Relaxed point defects in NaNbSe2 (P63/mmc)

Each is one defect in a periodic cell, named by the atoms that it adds and removes. Nearby atoms may have rearranged, and its site needn't be the most stable one. Unless it was free, the lattice is the bulk crystal's, which may come from another functional.

One Nb vacancy (Na18Nb17Se36, charge +1), relaxed in r2SCAN+rVV10:
71
Lattice="10.6467 0 0 5.3234 9.2203 0 0 0 14.7729" pbc="T T T"
Na 5.319 3.067 0.001
Na 0.009 0.005 0.079
Se 10.635 2.12 2.043
Se 8.891 5.132 2.007
Se 12.412 5.135 2.027
Se 10.657 8.178 2.036
Se 3.509 2.016 2.079
Se 7.124 2.029 2.073
Se 5.327 5.142 2.067
Se 7.141 8.15 2.053
Se 14.183 8.177 2.058
Nb 5.315 3.06 3.69
Nb 12.355 3.138 3.688
Nb 8.901 3.157 3.693
Nb 7.184 6.122 3.69
Nb 10.645 6.141 3.692
Nb 14.123 6.153 3.681
Nb 8.894 9.121 3.696
Nb 12.399 9.142 3.7
Se 3.506 2.024 5.304
Se 7.126 2.032 5.313
Se 10.636 2.115 5.333
Se 5.323 5.141 5.309
Se 7.146 8.147 5.337
Se 14.182 8.184 5.32
Se 8.891 5.131 5.376
Se 12.416 5.137 5.35
Se 10.655 8.175 5.351
Na 0.008 0.006 7.307
Na 5.321 3.068 7.379
Na 8.901 3.06 7.407
Na 12.39 3.065 7.4
Na 10.652 6.146 7.426
Na 7.1 6.171 7.406
Na 14.198 6.189 7.392
Na 8.846 9.189 7.4
Na 12.458 9.193 7.394
Se 1.772 1.02 9.431
Se 5.326 1.021 9.429
Se 8.88 1.02 9.432
Se 3.552 4.097 9.425
Se 7.098 4.094 9.427
Se 10.648 4.096 9.441
Se 5.326 7.177 9.431
Se 8.877 7.169 9.441
Se 12.423 7.171 9.439
Nb 0.009 0.006 11.077
Nb 3.557 0.009 11.079
Nb 7.109 0.008 11.078
Nb 1.787 3.076 11.076
Nb 5.332 3.078 11.077
Nb 8.877 3.077 11.078
Nb 7.103 6.149 11.077
Nb 3.562 6.153 11.077
Nb 10.655 6.152 11.078
Se 1.771 1.021 12.725
Se 5.325 1.024 12.73
Se 8.879 1.021 12.725
Se 3.55 4.099 12.725
Se 7.097 4.098 12.727
Se 10.648 4.101 12.714
Se 5.326 7.178 12.722
Se 8.872 7.169 12.714
Se 12.424 7.17 12.716
Na 8.896 3.062 14.749
Na 10.651 6.149 14.73
Na 7.1 6.175 14.749
Na 12.388 3.064 14.752
Na 14.197 6.187 14.756
Na 8.847 9.188 14.758
Na 12.458 9.193 14.762

One Nb vacancy (Na18Nb17Se36, charge -2, atomic moments summing to 0.8 μB), relaxed in r2SCAN+rVV10:
71
Lattice="10.6467 0 0 5.3234 9.2203 0 0 0 14.7729" pbc="T T T"
Na 5.319 3.068 0.046
Na 8.909 3.062 0.036
Na 12.379 3.066 0.04
Na 10.649 6.145 0.004
Na 7.109 6.187 0.036
Na 14.192 6.194 0.045
Na 8.844 9.184 0.043
Na 12.46 9.186 0.048
Na 0.008 0.005 0.159
Se 10.638 2.098 2.041
Se 8.888 5.134 2.003
Se 12.414 5.134 2.019
Se 10.65 8.178 2.022
Se 3.522 2.031 2.061
Se 7.114 2.033 2.059
Se 5.325 5.132 2.054
Se 7.126 8.165 2.05
Se 14.186 8.186 2.063
Nb 5.318 3.064 3.691
Nb 12.384 3.139 3.691
Nb 8.884 3.158 3.69
Nb 7.164 6.106 3.692
Nb 10.637 6.135 3.691
Nb 14.14 6.122 3.691
Nb 8.909 9.15 3.692
Nb 12.379 9.159 3.69
Se 3.522 2.03 5.321
Se 7.116 2.033 5.322
Se 10.638 2.093 5.337
Se 5.325 5.131 5.328
Se 7.131 8.16 5.337
Se 14.188 8.184 5.317
Se 8.889 5.132 5.379
Se 12.414 5.133 5.362
Se 10.651 8.177 5.36
Na 0.008 0.004 7.222
Na 5.321 3.067 7.335
Na 8.912 3.061 7.347
Na 12.378 3.066 7.341
Na 7.109 6.183 7.349
Na 14.192 6.194 7.336
Na 8.845 9.184 7.34
Na 12.463 9.186 7.331
Na 10.649 6.145 7.377
Se 1.771 1.021 9.422
Se 5.326 1.023 9.419
Se 8.879 1.02 9.423
Se 3.551 4.098 9.42
Se 7.101 4.097 9.421
Se 10.649 4.098 9.434
Se 5.325 7.177 9.423
Se 8.877 7.171 9.434
Se 12.424 7.171 9.431
Nb 0.008 0.004 11.078
Nb 3.557 0.008 11.077
Nb 7.108 0.008 11.077
Nb 1.785 3.074 11.078
Nb 5.333 3.078 11.078
Nb 8.879 3.074 11.078
Nb 3.562 6.151 11.077
Nb 7.103 6.151 11.077
Nb 10.657 6.151 11.078
Se 1.772 1.019 12.732
Se 5.327 1.022 12.735
Se 8.879 1.019 12.733
Se 3.552 4.097 12.735
Se 7.101 4.097 12.735
Se 10.649 4.097 12.721
Se 5.326 7.175 12.732
Se 8.876 7.17 12.722
Se 12.424 7.17 12.724

One Se vacancy (Na18Nb18Se35, charge -2), relaxed in r2SCAN+rVV10:
71
Lattice="10.6467 0 0 5.3234 9.2203 0 0 0 14.7729" pbc="T T T"
Na 3.544 0.005 0.024
Na 5.315 3.052 0.042
Na 7.106 6.15 0.023
Na 10.645 6.184 0.001
Na 14.188 6.154 0.025
Na 12.417 9.217 0.026
Na 10.646 0.063 0.082
Na 8.927 3.065 0.062
Na 12.36 3.067 0.072
Se 3.46 2.056 2.033
Se 7.168 2.05 2.023
Se 5.322 5.111 2.02
Se 8.918 5.114 2.006
Se 12.381 5.128 2.003
Se 7.072 8.213 2.023
Se 10.637 8.213 2.042
Se 14.216 8.22 2.029
Nb 5.317 3.06 3.67
Nb 9.012 3.077 3.655
Nb 12.255 3.109 3.668
Nb 7.099 6.128 3.669
Nb 10.646 6.145 3.687
Nb 14.185 6.131 3.677
Nb 5.327 9.194 3.725
Nb 8.826 9.206 3.685
Nb 12.434 9.213 3.682
Se 10.647 2.007 5.343
Se 3.5 2.074 5.31
Se 7.146 2.069 5.308
Se 5.325 5.105 5.316
Se 8.87 5.093 5.326
Se 12.421 5.112 5.341
Se 7.093 8.164 5.346
Se 10.637 8.212 5.333
Se 14.196 8.177 5.347
Na 3.546 0.01 7.35
Na 7.096 0.007 7.35
Na 5.32 3.051 7.329
Na 8.883 3.065 7.359
Na 12.412 3.071 7.359
Na 3.55 6.133 7.361
Na 7.101 6.129 7.361
Na 10.645 6.155 7.353
Na 5.325 9.21 7.369
Se 1.777 1.025 9.429
Se 5.326 1.027 9.425
Se 8.874 1.024 9.429
Se 3.553 4.092 9.426
Se 7.094 4.09 9.429
Se 10.647 4.1 9.426
Se 5.326 7.164 9.431
Se 8.873 7.169 9.426
Se 12.426 7.17 9.428
Nb 0.007 0.009 11.083
Nb 3.558 0.006 11.083
Nb 7.104 0.01 11.084
Nb 1.78 3.084 11.085
Nb 5.323 3.075 11.09
Nb 8.883 3.079 11.085
Nb 3.559 6.146 11.088
Nb 7.106 6.152 11.087
Nb 10.653 6.154 11.085
Se 1.769 1.03 12.746
Se 5.325 1.024 12.744
Se 8.88 1.029 12.746
Se 3.545 4.095 12.748
Se 7.102 4.094 12.747
Se 10.648 4.098 12.743
Se 5.326 7.182 12.744
Se 8.872 7.178 12.735
Se 12.427 7.179 12.736

One Se vacancy (Na18Nb18Se35, charge -1, atomic moments summing to 0.8 μB), relaxed in r2SCAN+rVV10:
71
Lattice="10.6467 0 0 5.3234 9.2203 0 0 0 14.7729" pbc="T T T"
Na 3.546 0.003 0.02
Na 5.316 3.059 0.034
Na 7.105 6.151 0.024
Na 10.644 6.169 0.004
Na 14.189 6.154 0.021
Na 12.415 9.216 0.016
Na 10.641 0.065 0.079
Na 8.922 3.058 0.058
Na 12.363 3.065 0.069
Se 7.153 2.046 2.019
Se 3.479 2.056 2.03
Se 5.322 5.12 2.02
Se 8.908 5.098 2.018
Se 12.391 5.124 2.007
Se 7.07 8.225 2.029
Se 10.638 8.203 2.042
Se 14.205 8.225 2.021
Nb 7.102 0.001 3.677
Nb 8.977 3.04 3.661
Nb 5.317 3.067 3.669
Nb 12.318 3.111 3.688
Nb 7.097 6.132 3.672
Nb 10.644 6.131 3.683
Nb 14.187 6.141 3.675
Nb 8.84 9.216 3.681
Nb 15.949 9.203 3.722
Se 10.659 2.021 5.335
Se 3.524 2.065 5.321
Se 7.131 2.066 5.311
Se 5.325 5.113 5.314
Se 8.87 5.085 5.322
Se 12.427 5.12 5.343
Se 7.099 8.174 5.346
Se 10.639 8.201 5.328
Se 14.188 8.181 5.349
Na 5.324 3.063 7.342
Na 3.548 0.009 7.355
Na 7.093 0.008 7.354
Na 8.884 3.061 7.36
Na 12.417 3.071 7.363
Na 3.553 6.137 7.366
Na 7.101 6.133 7.36
Na 10.642 6.152 7.358
Na 5.325 9.214 7.368
Se 1.775 1.025 9.432
Se 5.323 1.028 9.433
Se 8.873 1.023 9.432
Se 3.552 4.096 9.433
Se 7.097 4.096 9.432
Se 10.646 4.099 9.431
Se 5.325 7.168 9.433
Se 8.871 7.173 9.432
Se 12.422 7.172 9.432
Nb 0.007 0.005 11.084
Nb 3.553 0.009 11.086
Nb 7.106 0.008 11.085
Nb 1.78 3.079 11.083
Nb 5.33 3.081 11.088
Nb 8.88 3.078 11.084
Nb 3.558 6.15 11.086
Nb 7.103 6.15 11.086
Nb 10.653 6.152 11.082
Se 1.766 1.03 12.741
Se 5.323 1.024 12.734
Se 8.879 1.028 12.741
Se 3.543 4.095 12.74
Se 7.102 4.094 12.741
Se 10.647 4.094 12.738
Se 5.325 7.178 12.74
Se 8.872 7.173 12.731
Se 12.422 7.173 12.729

One interstitial Nb atom (Na18Nb19Se36, charge +1), loosely relaxed in r2SCAN+rVV10:
73
Lattice="10.6467 0 0 5.3234 9.2203 0 0 0 14.7729" pbc="T T T"
Na 1.831 3.075 0.054
Se 3.783 1.893 1.839
Se 12.426 5.362 1.837
Se 10.73 8.216 1.939
Se 7.119 2.013 2.027
Se 10.567 1.973 2.045
Se 8.847 5.142 2.046
Se 7.127 8.117 2.046
Se 14.203 8.182 2.027
Se 5.258 5.053 2.091
Nb 2.107 1.988 3.695
Nb 5.337 2.938 3.693
Nb 8.775 3.067 3.692
Nb 11.678 3.859 3.696
Nb 7.052 6.087 3.692
Nb 14.114 6.173 3.693
Nb 10.609 6.356 3.693
Nb 9.056 9.034 3.692
Nb 5.295 9.09 3.691
Nb 12.424 9.187 3.692
Se 10.565 1.97 5.343
Se 5.259 5.052 5.293
Se 8.847 5.141 5.338
Se 7.127 8.116 5.338
Se 7.119 2.012 5.357
Se 10.73 8.216 5.445
Se 14.203 8.181 5.358
Se 3.787 1.892 5.549
Se 12.428 5.363 5.553
Na 1.829 3.074 7.332
Na 8.898 3.075 7.424
Na 7.079 6.103 7.408
Na 5.366 9.196 7.424
Na 5.39 3.079 7.471
Na 10.604 6.15 7.484
Na 3.616 6.153 7.472
Na 8.881 9.138 7.484
Na 12.474 9.217 7.455
Se 1.804 1.023 9.427
Se 5.356 1.007 9.438
Se 8.911 1.016 9.433
Se 3.579 4.084 9.435
Se 7.135 4.083 9.437
Se 10.687 4.077 9.427
Se 8.886 7.148 9.445
Se 5.356 7.165 9.437
Se 12.449 7.163 9.438
Nb 0.044 0.001 11.08
Nb 1.814 3.066 11.08
Nb 5.36 3.062 11.079
Nb 8.921 3.067 11.08
Nb 3.583 6.14 11.079
Nb 7.125 6.133 11.079
Nb 10.685 6.132 11.079
Nb 8.904 9.216 11.079
Nb 12.463 9.215 11.079
Se 1.804 1.023 12.732
Se 5.357 1.006 12.721
Se 8.912 1.016 12.727
Se 3.579 4.084 12.724
Se 7.136 4.083 12.722
Se 10.688 4.077 12.731
Se 8.886 7.148 12.713
Se 5.357 7.164 12.722
Se 12.45 7.161 12.721
Na 5.389 3.079 14.688
Na 8.901 3.075 14.734
Na 3.616 6.151 14.688
Na 10.606 6.15 14.675
Na 8.88 9.137 14.677
Na 5.366 9.196 14.736
Na 12.474 9.217 14.704
Na 7.079 6.104 14.75

One interstitial Nb atom (Na18Nb19Se36, charge -1, atomic moments summing to 1.6 μB), relaxed in r2SCAN+rVV10:
73
Lattice="10.6467 0 0 5.3234 9.2203 0 0 0 14.7729" pbc="T T T"
Na 12.291 3.184 0.006
Na 3.618 6.065 0.023
Na 10.649 6.224 0.014
Na 7.195 6.129 0.064
Se 3.686 2.334 1.502
Se 10.527 1.872 1.97
Se 7.016 1.979 1.967
Se 12.418 5.342 1.999
Se 14.189 8.161 2.037
Se 10.601 8.351 2
Se 9.025 5.036 2.125
Se 5.401 5.117 2.088
Se 7.206 8.16 2.094
Nb 2.175 1.935 3.423
Nb 8.637 2.819 3.703
Nb 5.249 2.955 3.659
Nb 11.095 3.871 3.665
Nb 7.184 6.09 3.735
Nb 3.611 6.158 3.707
Nb 10.755 6.504 3.744
Nb 5.308 9.051 3.704
Nb 12.367 9.214 3.725
Nb 8.98 9.026 3.927
Se 10.633 1.898 5.333
Se 5.361 5.034 5.314
Se 9.047 5.009 5.297
Se 7.002 1.99 5.438
Se 12.464 5.224 5.403
Se 14.204 8.164 5.385
Se 3.619 1.97 5.493
Se 7.108 8.041 5.481
Se 10.768 8.244 5.594
Na 12.41 3.082 7.315
Na 8.903 3.019 7.367
Na 5.328 3.069 7.435
Na 7.168 6.019 7.373
Na 3.614 6.118 7.372
Na 10.694 6.122 7.419
Na 5.361 9.165 7.407
Na 7.198 0.002 7.471
Na 8.872 9.18 7.456
Se 1.8 1.025 9.432
Se 5.361 1.013 9.435
Se 8.927 1.01 9.436
Se 3.573 4.086 9.422
Se 7.143 4.078 9.427
Se 10.681 4.088 9.423
Se 5.366 7.148 9.424
Se 8.909 7.161 9.43
Se 12.469 7.156 9.432
Nb 3.586 0.004 11.079
Nb 1.808 3.076 11.077
Nb 5.364 3.07 11.071
Nb 8.926 3.063 11.072
Nb 3.595 6.138 11.072
Nb 7.146 6.147 11.069
Nb 10.691 6.15 11.074
Nb 5.371 9.203 11.082
Nb 12.471 9.212 11.075
Se 1.796 1.027 12.728
Se 5.37 1.011 12.712
Se 8.914 1.008 12.73
Se 3.576 4.095 12.705
Se 7.163 4.107 12.7
Se 10.666 4.108 12.719
Se 5.369 7.141 12.732
Se 8.904 7.171 12.725
Se 12.466 7.157 12.727
Na 5.492 3.162 14.608
Na 3.542 0.052 14.746
Na 8.875 3.056 14.766
Na 5.376 9.122 14.765
Na 12.451 9.184 14.754

One interstitial Nb atom (Na18Nb19Se36, charge -3), relaxed in r2SCAN+rVV10:
73
Lattice="10.6467 0 0 5.3234 9.2203 0 0 0 14.7729" pbc="T T T"
Na 5.356 3.093 0.002
Na 8.846 3.097 0.016
Na 5.357 9.135 0.011
Na 7.177 6.158 0.079
Na 1.767 3.037 0.2
Se 10.454 1.898 1.925
Se 3.726 1.972 1.938
Se 12.48 5.269 1.929
Se 10.754 8.223 1.855
Se 7.052 2.01 1.983
Se 5.397 5.132 2.034
Se 14.168 8.124 1.972
Se 8.958 5.1 2.072
Se 7.144 8.225 2.072
Nb 1.868 1.766 3.697
Nb 8.711 2.914 3.694
Nb 5.383 3.091 3.692
Nb 11.377 3.754 3.684
Nb 7.153 6.148 3.694
Nb 3.623 6.152 3.694
Nb 10.704 6.447 3.695
Nb 9.19 9.066 3.692
Nb 15.767 9.103 3.692
Nb 12.395 9.159 3.693
Se 8.947 5.103 5.322
Se 7.143 8.236 5.313
Se 7.051 2.009 5.402
Se 5.393 5.134 5.353
Se 12.471 5.266 5.449
Se 14.167 8.126 5.417
Se 10.452 1.909 5.46
Se 3.73 1.976 5.45
Se 10.752 8.226 5.53
Na 1.769 3.037 7.188
Na 7.17 6.162 7.309
Na 7.174 0.016 7.425
Na 5.36 3.097 7.387
Na 8.843 3.095 7.371
Na 3.61 6.117 7.391
Na 10.665 6.127 7.395
Na 5.353 9.143 7.374
Na 8.888 9.2 7.39
Se 1.805 1.021 9.42
Se 5.36 1.018 9.433
Se 8.917 1.017 9.434
Se 3.57 4.08 9.424
Se 7.13 4.099 9.427
Se 10.687 4.079 9.422
Se 5.366 7.152 9.431
Se 8.909 7.162 9.432
Se 12.464 7.16 9.434
Nb 3.586 0.004 11.08
Nb 1.808 3.065 11.079
Nb 5.359 3.073 11.076
Nb 8.914 3.076 11.079
Nb 3.591 6.134 11.081
Nb 7.142 6.143 11.079
Nb 10.693 6.134 11.079
Nb 5.37 9.212 11.08
Nb 12.466 9.219 11.079
Se 1.804 1.024 12.738
Se 5.361 1.023 12.725
Se 8.913 1.023 12.726
Se 3.572 4.078 12.733
Se 7.128 4.099 12.728
Se 10.684 4.081 12.739
Se 5.367 7.153 12.73
Se 8.908 7.164 12.727
Se 12.462 7.163 12.725
Na 7.177 0.016 14.736
Na 3.623 6.112 14.761
Na 10.668 6.127 14.764
Na 8.888 9.198 14.768

One interstitial Nb atom (Na18Nb19Se36, charge -2, atomic moments summing to 0.8 μB), loosely relaxed in r2SCAN+rVV10:
73
Lattice="10.6467 0 0 5.3234 9.2203 0 0 0 14.7729" pbc="T T T"
Na 8.863 3.089 0.004
Na 5.357 9.158 0.001
Na 7.154 6.15 0.073
Na 1.787 3.045 0.185
Se 3.753 1.945 1.921
Se 12.464 5.3 1.914
Se 10.752 8.223 1.853
Se 10.464 1.909 1.957
Se 7.076 1.999 1.974
Se 14.171 8.148 1.97
Se 5.36 5.112 2.066
Se 8.939 5.103 2.065
Se 7.137 8.216 2.066
Nb 1.916 1.816 3.695
Nb 8.712 2.941 3.692
Nb 5.401 3.02 3.692
Nb 11.443 3.769 3.691
Nb 7.144 6.143 3.693
Nb 14.215 6.191 3.694
Nb 10.686 6.453 3.695
Nb 9.186 9.046 3.691
Nb 15.792 9.099 3.693
Nb 12.401 9.168 3.693
Se 5.361 5.111 5.319
Se 8.935 5.105 5.323
Se 7.138 8.22 5.317
Se 10.462 1.913 5.428
Se 7.075 2 5.409
Se 14.17 8.149 5.418
Se 3.755 1.948 5.467
Se 12.46 5.3 5.47
Se 10.751 8.225 5.534
Na 1.785 3.047 7.201
Na 7.152 6.153 7.313
Na 7.163 0.007 7.448
Na 5.368 3.094 7.407
Na 8.86 3.09 7.382
Na 3.617 6.124 7.409
Na 10.65 6.131 7.413
Na 5.357 9.159 7.384
Na 8.886 9.185 7.412
Se 1.804 1.023 9.423
Se 5.355 1.017 9.437
Se 8.913 1.017 9.437
Se 3.572 4.08 9.427
Se 7.13 4.097 9.43
Se 10.687 4.078 9.423
Se 5.364 7.155 9.432
Se 8.901 7.158 9.434
Se 12.459 7.156 9.437
Nb 3.582 0 11.08
Nb 1.81 3.066 11.079
Nb 5.358 3.072 11.078
Nb 8.915 3.074 11.078
Nb 3.59 6.134 11.08
Nb 7.138 6.142 11.08
Nb 10.688 6.133 11.078
Nb 5.369 9.215 11.08
Nb 12.461 9.215 11.079
Se 1.804 1.024 12.736
Se 5.356 1.02 12.722
Se 8.911 1.02 12.721
Se 3.572 4.08 12.732
Se 7.131 4.097 12.727
Se 10.686 4.079 12.736
Se 5.365 7.155 12.729
Se 8.902 7.158 12.725
Se 12.457 7.157 12.722
Na 7.164 0.006 14.711
Na 10.651 6.13 14.746
Na 8.887 9.184 14.747
Na 5.368 3.094 14.753
Na 3.617 6.122 14.75

One interstitial Se atom (Na18Nb18Se37, charge +2), relaxed in r2SCAN+rVV10:
73
Lattice="10.6467 0 0 5.3234 9.2203 0 0 0 14.7729" pbc="T T T"
Se 9.799 1.198 1.908
Se 10.938 3.175 1.878
Se 10.606 8.218 2.049
Se 3.55 2.079 2.074
Se 6.899 2.098 2.065
Se 5.308 5.135 2.141
Se 8.744 5.277 2.056
Se 12.559 5.32 2.126
Se 14.089 7.959 2.13
Se 7.087 8.177 2.072
Nb 8.785 3.137 3.572
Nb 3.511 0.013 3.716
Nb 10.625 6.209 3.724
Nb 12.345 9.187 3.722
Nb 5.272 3.091 3.773
Nb 1.945 3.184 3.783
Nb 7.067 6.167 3.77
Nb 5.319 8.971 3.779
Nb 3.589 6.108 3.885
Se 10.658 2.033 5.178
Se 7.132 2.043 5.32
Se 8.902 5.104 5.339
Se 3.566 2.015 5.435
Se 12.379 5.162 5.448
Se 7.142 8.187 5.447
Se 10.604 8.216 5.37
Se 5.381 5.089 5.487
Se 14.142 8.202 5.451
Na 10.652 0.035 7.418
Na 8.92 3.045 7.385
Na 12.39 3.048 7.417
Na 7.091 0.01 7.451
Na 5.358 3.039 7.461
Na 3.561 6.137 7.471
Na 7.144 6.131 7.467
Na 10.637 6.151 7.46
Na 8.881 9.215 7.482
Se 1.788 1.017 9.43
Se 5.346 1.005 9.433
Se 8.889 1.019 9.427
Se 3.562 4.079 9.412
Se 7.134 4.077 9.418
Se 10.659 4.086 9.431
Se 5.346 7.169 9.41
Se 8.899 7.162 9.436
Se 12.424 7.168 9.428
Nb 3.565 6.148 11.044
Nb 1.798 3.071 11.065
Nb 5.357 3.063 11.056
Nb 8.9 3.064 11.075
Nb 7.13 6.136 11.057
Nb 10.672 6.141 11.079
Nb 5.344 9.213 11.063
Nb 8.903 9.212 11.074
Nb 12.448 9.214 11.078
Se 1.801 1.005 12.702
Se 5.344 1.018 12.725
Se 8.893 1.009 12.719
Se 3.594 4.105 12.676
Se 7.107 4.091 12.704
Se 10.666 4.089 12.719
Se 5.338 7.13 12.677
Se 8.885 7.159 12.725
Se 12.443 7.16 12.726
Na 1.953 3.068 14.551
Na 5.418 9.066 14.561
Na 5.314 3.098 14.71
Na 8.803 3.104 14.677
Na 3.593 6.114 14.675
Na 7.072 6.139 14.704
Na 10.659 6.116 14.746
Na 8.889 9.216 14.737
Na 7.134 0.006 14.753

One interstitial Se atom (Na18Nb18Se37, charge -2), loosely relaxed in r2SCAN+rVV10:
73
Lattice="10.6467 0 0 5.3234 9.2203 0 0 0 14.7729" pbc="T T T"
Na 0.08 0.046 0
Na 8.868 3.039 0
Na 11.98 3.316 0.01
Se 7.084 2.051 2.116
Se 10.653 2.054 2.12
Se 5.32 5.101 2.11
Se 8.872 5.117 2.053
Se 12.417 5.097 2.113
Se 7.111 8.192 2.112
Se 10.624 8.199 2.112
Se 14.192 8.188 2.059
Se 3.542 2.038 2.442
Nb 8.86 3.092 3.749
Nb 7.104 6.12 3.747
Nb 10.63 6.132 3.747
Nb 14.184 6.141 3.743
Nb 12.415 9.199 3.743
Nb 15.952 9.198 3.743
Nb 1.772 3.063 3.849
Nb 5.317 3.066 3.845
Nb 8.866 9.216 3.848
Se 7.129 2.029 5.416
Se 10.608 2.028 5.418
Se 8.871 5.119 5.396
Se 12.415 5.149 5.421
Se 5.324 5.152 5.418
Se 7.071 8.167 5.418
Se 10.667 8.173 5.422
Se 14.191 8.187 5.375
Se 3.552 2.047 5.547
Na 5.343 3.085 7.404
Na 8.875 3.082 7.385
Na 12.404 3.08 7.402
Na 7.107 6.141 7.385
Na 10.639 6.141 7.386
Na 14.194 6.147 7.378
Na 5.32 9.216 7.373
Na 8.868 9.201 7.405
Na 12.422 9.218 7.377
Se 1.766 1.022 9.348
Se 5.33 1.025 9.349
Se 8.872 1.027 9.339
Se 5.328 7.17 9.343
Se 12.421 7.173 9.344
Se 3.552 4.108 9.35
Se 7.114 4.107 9.36
Se 10.643 4.104 9.361
Se 8.875 7.167 9.36
Nb 3.555 0.01 10.995
Nb 1.781 3.082 10.993
Nb 5.336 3.084 10.992
Nb 8.887 3.064 10.999
Nb 7.097 6.167 11.002
Nb 10.666 6.161 11.001
Nb 14.203 6.176 10.98
Nb 12.439 9.217 10.978
Nb 15.958 9.213 10.978
Se 1.73 1.001 12.593
Se 5.367 1.005 12.598
Se 3.554 4.145 12.584
Se 7.133 4.116 12.631
Se 10.622 4.117 12.632
Se 8.876 7.148 12.635
Se 8.872 1.014 12.675
Se 5.319 7.177 12.676
Se 12.432 7.181 12.672
Na 7.018 0.046 14.769
Se 3.535 2.094 14.758
Na 5.744 3.312 14.77
Na 3.548 6.044 14.766
Na 7.077 6.168 14.77
Na 10.67 6.176 14.769
Na 8.864 8.78 14.766

One interstitial Se atom (Na18Nb18Se37, charge +1, atomic moments summing to 0.8 μB), relaxed in r2SCAN+rVV10:
73
Lattice="10.6467 0 0 5.3234 9.2203 0 0 0 14.7729" pbc="T T T"
Na 7.145 0.007 0.016
Na 10.666 6.102 0.007
Se 9.808 1.19 1.825
Se 10.954 3.168 1.805
Se 3.539 2.092 2.082
Se 6.904 2.084 2.083
Se 5.305 5.135 2.145
Se 8.75 5.273 2.072
Se 12.555 5.32 2.138
Se 14.087 7.965 2.143
Se 7.068 8.187 2.079
Se 10.606 8.212 2.065
Nb 8.813 3.12 3.552
Nb 3.504 0.018 3.72
Nb 10.63 6.195 3.74
Nb 12.352 9.182 3.742
Nb 5.264 3.088 3.781
Nb 1.915 3.208 3.783
Nb 7.063 6.175 3.777
Nb 5.283 8.989 3.786
Nb 3.581 6.112 3.894
Se 10.645 2.044 5.174
Se 7.133 2.057 5.323
Se 8.881 5.093 5.343
Se 3.547 2.023 5.436
Se 7.129 8.196 5.442
Se 10.594 8.217 5.378
Se 5.379 5.093 5.49
Se 12.382 5.167 5.474
Se 14.132 8.198 5.472
Na 7.078 0.019 7.427
Na 10.651 0.038 7.4
Na 5.357 3.035 7.434
Na 8.918 3.043 7.365
Na 12.387 3.049 7.401
Na 7.147 6.136 7.446
Na 10.622 6.154 7.434
Na 3.562 6.139 7.462
Na 8.88 9.215 7.462
Se 1.792 1.015 9.427
Se 5.348 1.007 9.43
Se 8.889 1.017 9.424
Se 3.568 4.078 9.408
Se 7.135 4.077 9.414
Se 10.66 4.086 9.425
Se 5.35 7.167 9.409
Se 8.901 7.161 9.434
Se 12.422 7.17 9.423
Nb 3.565 6.148 11.041
Nb 1.803 3.073 11.06
Nb 5.362 3.062 11.054
Nb 8.901 3.064 11.073
Nb 7.135 6.134 11.057
Nb 10.674 6.139 11.079
Nb 5.347 9.211 11.061
Nb 8.909 9.209 11.073
Nb 12.448 9.213 11.077
Se 1.811 1.005 12.695
Se 5.347 1.018 12.73
Se 8.893 1.007 12.716
Se 3.602 4.108 12.672
Se 7.109 4.091 12.708
Se 10.67 4.087 12.716
Se 5.341 7.122 12.675
Se 8.89 7.155 12.73
Se 12.444 7.159 12.729
Na 1.986 3.056 14.544
Na 5.449 9.055 14.547
Na 5.319 3.097 14.744
Na 8.798 3.106 14.689
Na 3.596 6.117 14.699
Na 7.075 6.14 14.739
Na 8.897 9.211 14.767

One interstitial Se atom (Na18Nb18Se37, charge -1, atomic moments summing to 0.8 μB), loosely relaxed in r2SCAN+rVV10:
73
Lattice="10.6467 0 0 5.3234 9.2203 0 0 0 14.7729" pbc="T T T"
Na 5.752 3.313 -0.001
Na 11.968 3.318 0.009
Se 3.534 2.096 0.074
Se 7.088 2.049 2.11
Se 10.65 2.049 2.113
Se 5.323 5.108 2.107
Se 8.873 5.119 2.058
Se 12.418 5.107 2.109
Se 7.107 8.195 2.106
Se 10.633 8.199 2.106
Se 14.192 8.189 2.059
Se 3.541 2.039 2.448
Nb 8.862 3.072 3.743
Nb 7.094 6.132 3.741
Nb 10.641 6.14 3.741
Nb 14.187 6.141 3.739
Nb 12.418 9.204 3.739
Nb 15.953 9.201 3.739
Nb 5.347 3.084 3.832
Nb 12.383 3.085 3.836
Nb 8.867 9.175 3.835
Se 7.13 2.028 5.412
Se 10.609 2.026 5.413
Se 8.873 5.12 5.38
Se 5.327 5.154 5.413
Se 12.417 5.155 5.416
Se 7.066 8.168 5.413
Se 10.675 8.171 5.417
Se 14.192 8.188 5.374
Se 3.55 2.047 5.499
Na 5.337 3.08 7.401
Na 8.873 3.082 7.392
Na 12.409 3.077 7.4
Na 3.549 6.149 7.389
Na 7.108 6.141 7.393
Na 10.638 6.141 7.395
Na 8.87 9.207 7.401
Na 12.425 9.217 7.39
Na 15.965 9.215 7.387
Se 1.769 1.022 9.356
Se 5.328 1.024 9.358
Se 8.873 1.027 9.351
Se 3.55 4.103 9.356
Se 7.107 4.104 9.365
Se 10.644 4.102 9.364
Se 5.326 7.17 9.351
Se 8.874 7.173 9.366
Se 12.421 7.172 9.352
Nb 3.555 0.009 11.005
Nb 1.78 3.08 11.001
Nb 5.334 3.083 11
Nb 8.882 3.068 11
Nb 7.098 6.163 11.002
Nb 10.662 6.161 11.002
Nb 14.201 6.171 10.986
Nb 12.441 9.217 10.989
Nb 15.96 9.215 10.988
Se 1.728 1.002 12.601
Se 5.368 1.005 12.604
Se 3.552 4.146 12.594
Se 7.13 4.117 12.631
Se 10.619 4.118 12.63
Se 8.875 7.145 12.634
Se 8.873 1.017 12.672
Se 5.318 7.173 12.672
Se 12.429 7.175 12.67
Na 0.07 0.039 14.757
Na 7.029 0.04 14.755
Na 8.867 3.037 14.754
Na 3.549 6.051 14.756
Na 7.074 6.17 14.754
Na 10.67 6.176 14.753
Na 8.868 8.775 14.761
